Relaxed crystal structures

Cs2Ca2BiSb (P4mm), relaxed in r2SCAN+rVV10:
{"group": "P4mm", "cell": {"a": 5.442, "c": 8.81}, "sites": [["Ca", "2c", 0.5, 0, 0], ["Bi", "1a", 0, 0, 0.1943], ["Sb", "1b", 0.5, 0.5, 0.816], ["Cs", "1a", 0, 0, 0.6385], ["Cs", "1b", 0.5, 0.5, 0.3704]]}

Cs2Ca2BiSb (P4/nmm), relaxed in r2SCAN+rVV10:
{"group": "P4/nmm", "origin": 2, "cell": {"a": 5.442, "c": 17.619}, "sites": [["Ca", "4f", 0.75, 0.25, 0.2471], ["Bi", "2c", 0.25, 0.25, 0.3442], ["Sb", "2c", 0.25, 0.25, 0.8449], ["Cs", "2c", 0.25, 0.25, 0.5681], ["Cs", "2c", 0.25, 0.25, 0.0659]]}

Cs2Ca2BiSb (P21/m), relaxed in r2SCAN+rVV10:
{"group": "P2_1/m", "cell": {"a": 9.756, "b": 5.53, "c": 8.888, "beta": 90.65}, "sites": [["Cs", "2e", -0.0024, 0.25, 0.1476], ["Cs", "2e", 0.4966, 0.25, 0.3473], ["Ca", "2e", 0.1429, 0.25, 0.5774], ["Ca", "2e", 0.6396, 0.25, 0.9301], ["Sb", "2e", 0.3167, 0.25, 0.8866], ["Bi", "2e", 0.8145, 0.25, 0.617]]}

Cs2Ca2BiSb (Pmma), relaxed in r2SCAN+rVV10:
{"group": "Pmma", "cell": {"a": 7.698, "b": 7.697, "c": 8.811}, "sites": [["Ca", "4g", 0, 0.2476, 0], ["Sb", "2e", 0.25, 0, 0.1852], ["Bi", "2f", 0.25, 0.5, 0.8071], ["Cs", "2e", 0.25, 0, 0.6308], ["Cs", "2f", 0.25, 0.5, 0.3627]]}
